Relaxed crystal structures

Al2SiO5 (Pbam), relaxed in r2SCAN:
{"group": "Pbam", "cell": {"a": 7.005, "b": 7.896, "c": 2.687}, "sites": [["Al", "4g", 0.1091, 0.3526, 0], ["Si", "2b", 0, 0, 0.5], ["O", "2d", 0, 0.5, 0.5], ["O", "4g", 0.1513, 0.9345, 0], ["O", "4h", 0.1088, 0.203, 0.5]]}

Al2SiO5 (Cmc21), relaxed in r2SCAN:
{"group": "Cmc2_1", "cell": {"a": 14.911, "b": 5.631, "c": 4.938}, "sites": [["Al", "8b", 0.1986, 0.1518, 0.28], ["Si", "4a", 0, 0.3425, 0.2763], ["O", "8b", 0.2335, 0.1222, 0.6244], ["O", "8b", 0.0897, 0.1951, 0.2117], ["O", "4a", 0, 0.4169, 0.5941]]}

Al2SiO5 (C2/m), relaxed in r2SCAN:
{"group": "C2/m", "cell": {"a": 10.17, "b": 3.589, "c": 8.219, "beta": 98.47}, "sites": [["Al", "4i", 0.1395, 0, 0.0377], ["Al", "4i", 0.7385, 0, 0.2987], ["Si", "4i", 0.0448, 0, 0.3529], ["O", "4i", 0.6995, 0, 0.0707], ["O", "4i", 0.2104, 0, 0.289], ["O", "4i", 0.5747, 0, 0.3568], ["O", "4i", 0.9835, 0, 0.1439], ["O", "4i", 0.8951, 0, 0.4247]]}

Al2SiO5 (P42/mnm), relaxed in r2SCAN:
{"group": "P4_2/mnm", "cell": {"a": 5.463, "c": 14.597}, "sites": [["Al", "8j", 0.3342, 0.3342, 0.1995], ["Si", "4f", 0.152, 0.152, 0], ["O", "4g", 0.1532, 0.8468, 0], ["O", "8j", 0.2666, 0.2666, 0.0907], ["O", "8j", 0.1618, 0.1618, 0.2776]]}
